Relaxed point defects in CO2 (Pa-3)

Each is one defect in a periodic cell, named by the atoms that it adds and removes. Nearby atoms may have rearranged, and its site needn't be the most stable one. Unless it was free, the lattice is the bulk crystal's, which may come from another functional.

One interstitial As atom (AsC32O64, charge -3), loosely relaxed in r2SCAN+rVV10:
97
Lattice="10.8845 0 0 0 10.8845 0 0 0 10.8845" pbc="T T T"
C 2.634 2.494 0.03
C 0.18 4.994 0.043
C 8.275 8.101 0.016
C 10.649 0.059 0.109
C 5.641 5.485 0.053
As 2.895 0.521 0.522
O 7.335 3.333 0.587
O 5.789 0.449 0.731
O 1.836 3.163 0.734
O 0.739 5.776 0.707
O 7.645 8.775 0.724
O 6.288 6.068 0.834
O 1.971 8.282 0.772
O 10.705 0.829 0.978
O 3.555 5.643 1.808
O 4.782 8.576 1.942
O 8.919 6.126 2.038
O 10.261 8.888 1.969
O 8.265 0.971 2.096
O 10.133 3.471 2.133
O 4.487 2.902 2.249
C 2.969 0.346 2.5
C 2.861 5.079 2.556
C 7.739 0.132 2.705
C 8.25 5.456 2.724
C 5.493 8.043 2.691
C 0.066 8.25 2.658
C 10.844 2.809 2.781
C 4.927 1.989 2.931
O 2.152 10.479 3.05
O 3.953 0.839 3.227
O 7.327 10.117 3.332
O 2.148 4.614 3.356
O 7.589 4.798 3.42
O 6.2 7.489 3.442
O 0.723 7.585 3.356
O 0.621 2.154 3.481
O 5.956 1.783 3.583
O 3.421 7.58 4.443
O 10.335 10.283 4.6
O 8.927 7.553 4.678
O 8.702 2.042 4.766
O 10.255 4.871 4.751
O 4.785 4.981 4.797
O 4.965 9.977 5.031
C 2.774 8.287 5.108
C 0.149 0.063 5.259
O 3.549 2.345 5.331
C 7.964 2.715 5.367
C 0.036 5.588 5.385
C 8.279 8.23 5.374
C 5.508 5.572 5.489
C 5.582 10.784 5.599
C 2.662 2.97 5.736
O 2.119 8.956 5.803
O 0.813 0.724 5.952
O 7.278 3.41 6.006
O 0.688 6.315 6.023
O 7.642 8.896 6.085
O 6.218 0.65 6.23
O 1.77 3.607 6.153
O 6.235 6.174 6.181
O 3.392 6.249 7.328
O 8.88 0.724 7.426
O 8.93 6.206 7.441
O 10.358 8.943 7.387
O 3.527 0.622 7.527
O 10.09 3.428 7.48
O 4.902 8.745 7.522
O 4.641 3.647 7.584
C 2.653 5.655 8.014
C 10.739 2.666 8.087
C 8.291 5.515 8.134
C 0.054 8.255 8.131
C 2.902 10.687 8.072
C 8.307 10.846 8.103
C 5.258 2.914 8.255
C 5.543 8.22 8.34
O 2.201 9.871 8.529
O 0.495 1.897 8.68
O 1.9 5.075 8.683
O 7.651 4.829 8.823
O 7.748 10.073 8.769
O 5.95 2.208 8.869
O 0.62 7.549 8.864
O 6.205 7.617 9.091
O 3.169 2.772 9.829
O 4.858 10.321 9.813
O 5.006 4.927 10.14
O 3.473 7.43 10.091
O 10.492 10.172 10.125
O 8.504 1.799 10.16
O 10.39 4.334 10.235
O 8.915 7.422 10.194
C 7.901 2.546 10.826
C 4.852 0.099 10.883
C 2.723 7.865 10.875

One interstitial As atom (AsC32O64, charge -1), loosely relaxed in r2SCAN+rVV10:
97
Lattice="10.8845 0 0 0 10.8845 0 0 0 10.8845" pbc="T T T"
C 5.405 5.346 0.052
C 2.414 2.676 0.33
O 6.559 0.311 0.501
O 0.265 0.748 0.559
O 0.587 6.127 0.605
O 2.001 8.688 0.562
O 7.486 3.301 0.677
O 6.082 6.035 0.711
O 7.57 8.584 0.686
As 3.443 1.063 0.884
O 1.907 3.643 0.888
O 10.201 8.858 1.917
O 3.362 6.084 1.976
O 8.824 6.13 2.04
O 4.798 8.831 2.022
O 10.116 3.483 2.128
O 8.809 0.762 2.169
O 4.918 3.527 2.277
C 2.633 0.21 2.477
C 0.036 8.261 2.614
C 0.014 2.871 2.742
C 2.694 5.495 2.732
C 8.178 5.455 2.737
C 5.45 8.152 2.71
C 8.153 0.02 2.782
O 3.692 0.785 2.92
C 5.581 2.793 2.893
O 1.78 10.385 2.961
O 0.725 7.633 3.316
O 0.761 2.25 3.385
O 7.531 4.783 3.437
O 6.106 7.471 3.396
O 7.492 10.163 3.398
O 6.259 2.063 3.501
O 2.041 4.938 3.521
O 10.238 10.222 4.61
O 3.411 7.549 4.684
O 8.861 7.5 4.718
O 8.916 2.131 4.82
O 10.202 4.837 4.78
O 4.772 4.86 4.813
O 4.793 10.095 4.937
O 3.599 2.246 5.141
C 0.121 10.878 5.197
C 0.003 5.532 5.418
C 2.738 8.226 5.354
C 8.177 8.17 5.383
C 8.186 2.763 5.473
C 5.477 5.511 5.471
C 2.746 2.852 5.648
C 5.427 10.839 5.569
O 0.862 0.647 5.814
O 2.069 8.896 6.036
O 7.456 3.395 6.13
O 0.679 6.234 6.058
O 6.189 6.164 6.127
O 7.493 8.837 6.051
O 6.074 0.687 6.21
O 1.897 3.467 6.168
O 8.796 0.606 7.282
O 10.211 8.838 7.336
O 3.404 6.096 7.404
O 10.144 3.437 7.476
O 8.844 6.07 7.465
O 4.779 8.71 7.491
O 3.417 0.707 7.629
O 4.733 3.47 7.589
C 10.689 2.534 7.983
C 0.009 8.204 8.041
C 8.182 10.791 7.983
C 2.666 5.504 8.094
C 5.46 8.029 8.149
C 8.197 5.384 8.152
C 2.747 0.013 8.284
C 5.273 2.739 8.318
O 0.326 1.618 8.472
O 0.69 7.567 8.739
O 7.564 10.089 8.679
O 7.544 4.702 8.839
O 1.931 4.918 8.777
O 6.147 7.35 8.805
O 2.088 10.177 8.925
O 5.832 2.014 9.044
O 2.464 2.282 10.012
O 8.694 1.973 10.071
O 3.414 7.388 10.121
O 5.163 9.846 10.088
O 10.112 10.054 10.075
O 8.882 7.279 10.151
O 10.286 4.534 10.262
O 4.738 4.66 10.272
C 5.844 10.532 10.743
C 8.095 2.638 10.819
C 2.703 8.035 10.787
C 10.639 10.842 10.762
C 0.021 5.307 10.883
C 8.227 7.933 10.861

One interstitial As atom (AsC32O64, charge +1), loosely relaxed in r2SCAN+rVV10:
97
Lattice="10.8845 0 0 0 10.8845 0 0 0 10.8845" pbc="T T T"
C 2.772 2.832 0.044
C 10.792 5.377 0.011
O 1.815 8.399 0.345
O 6.382 0.624 0.454
O 2.116 3.637 0.569
O 6.051 6.101 0.626
O 7.423 8.742 0.645
O 0.898 0.452 0.694
O 7.502 3.418 0.658
O 0.555 6.036 0.725
As 2.901 10.486 1.239
O 4.731 9.055 1.844
O 9.051 0.695 2.021
O 10.205 3.472 2.046
O 8.793 6.181 2.013
O 10.256 8.894 2.014
O 4.747 3.487 2.055
O 3.324 6.308 2.065
C 8.305 0.045 2.643
O 3.176 0.929 2.555
C 5.337 8.357 2.577
C 5.452 2.79 2.673
C 8.107 5.52 2.688
C 2.693 5.577 2.727
C 10.857 8.199 2.738
C 10.863 2.815 2.753
C 2.507 10.812 3.115
O 6.155 2.079 3.275
O 5.952 7.663 3.265
O 7.557 10.275 3.251
O 0.644 2.144 3.438
O 2.061 4.848 3.379
O 7.416 4.864 3.362
O 0.598 7.518 3.447
O 2.06 10.526 4.175
O 4.922 10.236 4.611
O 8.802 2.07 4.719
O 10.15 4.764 4.75
O 4.74 4.875 4.705
O 8.764 7.524 4.681
O 3.298 7.663 4.746
O 10.149 10.267 4.84
O 3.6 2.155 4.906
C 5.521 0.033 5.347
C 8.146 2.758 5.398
C 10.835 5.423 5.427
C 5.437 5.539 5.364
C 8.13 8.216 5.376
C 2.795 2.76 5.494
C 10.78 0.019 5.591
C 2.665 8.194 5.572
O 6.136 6.208 6.017
O 6.12 0.711 6.082
O 1.992 3.366 6.086
O 7.488 3.443 6.076
O 0.635 6.087 6.099
O 7.493 8.91 6.065
O 0.526 0.65 6.341
O 2.034 8.727 6.395
O 3.371 5.999 7.295
O 8.78 0.728 7.444
O 4.803 3.402 7.446
O 8.825 6.088 7.438
O 4.813 8.786 7.374
O 3.351 0.647 7.493
O 10.26 3.335 7.538
O 10.148 8.783 7.494
C 2.722 5.323 7.99
C 5.477 2.713 8.103
C 8.158 5.41 8.116
C 5.473 8.111 8.061
C 10.821 8.071 8.126
C 8.173 10.875 8.111
C 2.734 10.88 8.233
C 0.026 2.683 8.251
O 2.079 4.659 8.703
O 6.143 2.022 8.769
O 7.492 4.738 8.799
O 0.611 7.37 8.773
O 6.122 7.44 8.763
O 7.576 10.134 8.79
O 0.677 2.029 8.972
O 2.125 10.228 8.994
O 5.031 10.204 9.95
O 3.29 7.062 10.01
O 8.868 2.059 10.224
O 4.852 4.597 10.188
O 10.15 4.717 10.18
O 8.855 7.478 10.187
O 10.177 10.318 10.216
O 3.414 1.991 10.425
C 2.543 7.713 10.61
C 5.73 10.859 10.623
C 5.458 5.344 10.848
C 8.185 2.743 10.879
C 8.134 8.104 10.856
C 0.086 10.82 10.882

One interstitial As atom (AsC32O64, charge +3), loosely relaxed in r2SCAN+rVV10:
97
Lattice="10.8845 0 0 0 10.8845 0 0 0 10.8845" pbc="T T T"
C 2.686 2.782 0.142
C 8.362 2.82 0.052
C 10.837 5.587 0.075
As 2.943 10.681 0.208
O 2.032 8.661 0.321
O 6.816 0.572 0.419
O 0.918 0.326 0.512
O 6 5.937 0.535
O 7.175 8.65 0.51
O 2.135 3.68 0.59
O 7.577 3.404 0.687
O 0.598 6.316 0.728
O 4.477 9.149 1.744
O 4.708 3.304 2.017
O 8.799 6.246 1.994
O 10.326 8.89 1.974
O 9.279 0.695 2.077
O 3.038 0.699 2.236
O 10.244 3.552 2.219
O 3.254 6.44 2.234
C 5.16 8.464 2.428
C 8.473 0.091 2.676
C 5.495 2.79 2.718
C 8.118 5.593 2.686
C 0.02 2.818 2.838
C 2.648 5.643 2.84
C 10.837 8.189 2.763
O 5.825 7.797 3.094
C 2.594 0.156 3.206
O 7.653 10.37 3.239
O 0.712 2.07 3.416
O 6.264 2.232 3.391
O 2.034 4.837 3.416
O 7.432 4.94 3.367
O 0.508 7.518 3.536
O 2.139 10.457 4.083
O 4.955 10.365 4.46
O 3.459 2.137 4.581
O 4.729 4.831 4.63
O 8.68 7.523 4.69
O 8.941 2.065 4.757
O 10.175 10.218 4.846
O 10.2 4.779 4.891
O 3.244 7.627 4.936
C 5.56 0.086 5.258
C 2.802 2.788 5.301
C 5.415 5.511 5.291
C 8.276 2.748 5.434
C 8.023 8.204 5.372
C 10.872 5.458 5.562
C 10.779 10.849 5.62
C 2.642 8.205 5.749
O 2.145 3.408 6.034
O 6.09 6.196 5.951
O 7.366 8.896 6.048
O 6.135 0.701 6.064
O 7.607 3.419 6.115
O 0.67 6.133 6.229
O 0.531 0.585 6.38
O 2.043 8.817 6.548
O 3.291 0.589 7.203
O 4.939 3.383 7.325
O 8.757 0.608 7.486
O 3.402 6.038 7.462
O 8.832 6.009 7.477
O 10.05 8.675 7.506
O 10.369 3.264 7.632
O 4.743 8.893 7.586
C 2.856 0.041 8.108
C 5.549 2.716 8.061
C 2.775 5.262 8.068
C 5.437 8.107 8.11
C 8.024 10.824 8.094
C 8.165 5.333 8.154
C 10.789 8.071 8.174
C 0.155 2.591 8.296
O 2.158 4.501 8.706
O 6.101 7.338 8.68
O 7.304 10.155 8.733
O 6.119 2.02 8.811
O 7.502 4.661 8.844
O 0.66 7.507 8.87
O 0.835 1.906 8.972
O 2.411 10.366 9.074
O 4.809 4.339 10.2
O 8.795 7.477 10.188
O 4.957 10.576 10.182
O 9.133 2.201 10.312
O 10.224 4.846 10.307
O 3.165 6.82 10.303
O 9.937 10.325 10.285
O 3.244 1.821 10.571
C 5.931 0.127 10.723
C 5.422 5.131 10.809
C 2.577 7.694 10.76
C 7.981 8.049 10.795
C 10.838 10.765 10.837

One interstitial As atom (AsC32O64, charge -2, atomic moments summing to 0.6 μB), loosely relaxed in r2SCAN+rVV10:
97
Lattice="10.8845 0 0 0 10.8845 0 0 0 10.8845" pbc="T T T"
C 10.854 5.38 0.014
C 8.207 8.06 0.016
C 5.501 5.376 0.052
C 5.057 10.866 0.127
O 6.109 0.361 0.637
O 0.173 0.793 0.618
O 7.37 3.344 0.633
O 1.946 3.468 0.625
O 0.633 6.112 0.634
O 2.024 8.774 0.619
O 6.168 5.996 0.785
O 7.565 8.672 0.768
As 3.295 0.86 0.914
O 10.265 8.9 1.889
O 8.652 0.735 2.049
O 4.65 2.619 2.012
O 10.16 3.413 2.044
O 3.485 5.789 1.975
O 8.899 6.117 2.007
O 4.73 8.581 2.032
C 0.078 8.258 2.567
C 8.009 0.035 2.722
C 10.874 2.719 2.653
C 2.742 5.24 2.684
C 8.24 5.484 2.737
C 5.475 8.018 2.727
C 3.49 0.357 2.826
C 5.313 1.987 2.862
O 0.763 7.605 3.25
O 0.692 2.028 3.277
O 4.64 0.774 3.387
O 6.39 2.188 3.401
O 1.989 4.73 3.417
O 6.215 7.441 3.423
O 7.428 10.176 3.412
O 2.739 10.489 3.427
O 7.593 4.861 3.476
O 10.443 10.265 4.532
O 3.318 7.436 4.648
O 10.233 4.838 4.746
O 4.752 4.866 4.715
O 8.959 7.561 4.664
O 8.889 2.042 4.767
O 3.289 2.306 5.052
O 5.035 9.605 5.143
C 0.156 0.07 5.259
C 2.728 8.194 5.309
C 8.102 2.674 5.353
C 5.447 5.477 5.421
C 10.882 5.572 5.378
C 8.286 8.182 5.388
C 5.545 10.56 5.573
C 2.538 2.949 5.657
O 6.083 0.601 6.04
O 0.738 0.756 6.001
O 7.363 3.319 5.984
O 0.642 6.312 6.009
O 2.12 8.921 5.99
O 6.138 6.099 6.13
O 7.626 8.798 6.122
O 1.778 3.599 6.268
O 10.302 8.964 7.301
O 8.739 0.705 7.423
O 4.693 3.472 7.435
O 8.839 6.194 7.441
O 3.527 0.596 7.51
O 9.987 3.485 7.471
O 3.37 6.067 7.46
O 4.646 8.679 7.698
C 0.05 8.325 8.045
C 10.609 2.719 8.099
C 5.321 2.782 8.137
C 2.57 5.548 8.136
C 8.171 5.502 8.103
C 8.085 10.87 8.073
C 2.765 0.018 8.175
C 5.389 8.107 8.387
O 0.342 1.951 8.717
O 7.44 10.141 8.71
O 5.973 2.103 8.825
O 7.507 4.809 8.764
O 1.758 5.043 8.8
O 0.679 7.676 8.781
O 1.971 10.318 8.803
O 6.141 7.486 9.032
O 2.984 2.577 9.649
O 10.091 10.149 10.031
O 4.755 10.064 10.112
O 8.593 1.903 10.152
O 4.84 4.775 10.19
O 3.367 7.362 10.221
O 8.862 7.442 10.152
O 10.165 4.675 10.275
C 10.574 0.033 10.769
C 7.967 2.608 10.844
C 2.579 2.731 10.781
C 2.707 8.082 10.86

One interstitial As atom (AsC32O64, atomic moments summing to 0.5 μB), loosely relaxed in r2SCAN+rVV10:
97
Lattice="10.8845 0 0 0 10.8845 0 0 0 10.8845" pbc="T T T"
C 5.47 5.442 0.003
O 2.05 3.664 0.424
O 0.415 0.836 0.452
O 1.948 8.704 0.548
O 6.123 0.629 0.634
O 7.437 3.404 0.646
O 0.589 6.145 0.626
O 6.138 6.096 0.701
O 7.538 8.843 0.651
As 2.891 0.629 1.408
O 4.791 8.695 1.874
O 8.801 0.686 2.03
O 10.178 3.43 2.045
O 3.378 6.087 2.025
O 8.844 6.184 2.023
O 4.681 3.238 2.059
O 10.306 8.95 2.062
C 5.44 8.091 2.633
C 8.144 0.005 2.714
C 5.468 2.7 2.737
C 10.845 2.747 2.717
C 2.709 5.411 2.702
C 8.18 5.501 2.698
C 0.026 8.191 2.712
O 3.92 0.26 3.022
C 2.704 10.628 3.077
O 0.635 2.062 3.378
O 6.256 2.157 3.402
O 2.042 4.729 3.374
O 7.516 4.818 3.371
O 0.622 7.42 3.353
O 6.094 7.479 3.381
O 7.484 10.208 3.393
O 2.086 9.983 3.882
O 8.866 2.064 4.743
O 10.207 4.79 4.713
O 4.805 4.863 4.676
O 8.829 7.473 4.735
O 3.286 7.445 4.77
O 10.15 10.217 4.782
O 3.478 2.219 4.855
O 4.982 9.819 5.043
C 8.167 2.739 5.388
C 5.469 5.503 5.389
C 10.857 5.464 5.409
C 8.193 8.151 5.44
C 10.867 10.87 5.432
C 2.721 2.82 5.503
C 2.703 8.082 5.554
C 5.557 10.69 5.558
O 7.472 3.414 6.037
O 0.683 0.644 6.093
O 6.143 0.67 6.086
O 0.62 6.137 6.108
O 6.134 6.142 6.105
O 7.56 8.827 6.149
O 1.961 3.426 6.154
O 2.119 8.692 6.359
O 3.418 0.564 7.376
O 8.842 0.704 7.442
O 4.825 3.422 7.39
O 10.114 3.46 7.394
O 3.431 6.067 7.405
O 10.207 8.852 7.45
O 8.813 6.14 7.476
O 4.79 8.708 7.578
C 2.73 0.005 8.134
C 8.164 0.01 8.091
C 5.454 2.73 8.086
C 10.777 2.768 8.057
C 8.152 5.431 8.125
C 2.672 5.479 8.066
C 10.88 8.189 8.134
C 5.497 8.057 8.236
O 0.554 2.076 8.724
O 1.915 4.891 8.731
O 7.49 10.203 8.746
O 6.078 2.039 8.791
O 7.494 4.722 8.777
O 0.665 7.528 8.824
O 6.203 7.406 8.901
O 2.046 10.338 8.906
O 3.238 2.419 9.731
O 4.945 10.138 10.042
O 3.391 7.401 10.142
O 10.055 10.164 10.125
O 8.758 2.039 10.174
O 10.146 4.748 10.192
O 4.803 4.785 10.19
O 8.864 7.457 10.205
C 2.645 3.054 10.511
C 10.677 0.053 10.731
C 2.668 8.049 10.788
C 5.544 10.821 10.775
C 8.099 2.723 10.853
C 10.809 5.449 10.851
C 8.2 8.148 10.87

One interstitial As atom (AsC32O64, charge +2, atomic moments summing to 0.6 μB), relaxed in r2SCAN+rVV10:
97
Lattice="10.8845 0 0 0 10.8845 0 0 0 10.8845" pbc="T T T"
As 2.741 10.88 0.012
C 8.329 2.85 0.057
C 2.839 2.964 0.072
C 10.879 5.62 0.058
C 10.407 10.799 0.305
O 6.698 0.602 0.414
O 2.006 8.828 0.412
O 2.208 3.803 0.541
O 6.068 6.026 0.597
O 7.266 8.681 0.572
O 7.555 3.457 0.685
O 0.623 6.353 0.721
O 0.344 0.388 1.004
O 4.569 8.977 1.88
O 4.745 3.403 2.023
O 8.815 6.108 2.022
O 2.961 0.66 2.107
O 10.04 8.787 2.125
O 8.865 0.787 2.242
O 10.27 3.468 2.154
O 3.305 6.293 2.177
C 5.26 8.305 2.554
C 5.477 2.779 2.691
C 8.13 5.467 2.718
C 8.161 0.066 2.834
C 0.002 2.759 2.844
C 2.665 5.549 2.812
C 10.727 8.146 2.822
C 2.504 0.053 3.023
O 5.938 7.637 3.22
O 6.191 2.128 3.342
O 2.02 4.793 3.423
O 7.444 4.824 3.409
O 7.451 10.228 3.409
O 0.646 2.041 3.507
O 0.561 7.528 3.502
O 2.051 10.316 3.878
O 3.404 2.124 4.519
O 4.832 10.303 4.585
O 4.751 4.798 4.699
O 8.752 7.441 4.701
O 8.893 2.079 4.818
O 3.298 7.512 4.849
O 10.211 4.742 4.88
O 10.139 10.223 4.863
C 5.519 0.042 5.297
C 2.779 2.763 5.275
C 5.442 5.474 5.355
C 8.097 8.128 5.38
C 8.244 2.77 5.499
C 0.009 5.421 5.539
C 2.674 8.128 5.616
C 10.804 10.853 5.586
O 6.179 0.674 6.022
O 2.153 3.378 6.04
O 6.125 6.152 6.014
O 7.445 8.821 6.058
O 7.591 3.455 6.181
O 0.699 6.099 6.195
O 0.61 0.589 6.296
O 2.049 8.767 6.372
O 3.386 0.563 7.013
O 4.892 3.362 7.38
O 4.816 8.854 7.368
O 8.877 0.674 7.468
O 3.437 6.098 7.468
O 8.896 6.069 7.474
O 10.145 8.766 7.54
O 10.414 3.25 7.673
C 2.95 10.826 7.876
C 5.456 8.14 8.038
C 8.175 10.829 8.045
C 5.617 2.747 8.058
C 2.794 5.339 8.077
C 8.208 5.428 8.165
C 10.861 8.123 8.197
C 0.211 2.58 8.333
O 7.479 10.102 8.638
O 2.156 4.591 8.71
O 6.069 7.434 8.735
O 6.31 2.111 8.752
O 2.509 10.218 8.8
O 7.521 4.789 8.861
O 0.71 7.507 8.871
O 0.904 1.905 9.001
O 5.124 10.525 9.865
O 4.837 4.541 10.165
O 8.797 7.447 10.197
O 9.097 2.228 10.319
O 10.277 4.877 10.279
O 3.245 7.082 10.346
O 3.466 2.056 10.501
O 9.649 10.305 10.465
C 5.944 0.111 10.568
C 5.465 5.278 10.823
C 2.623 7.92 10.828
C 8.028 8.057 10.829
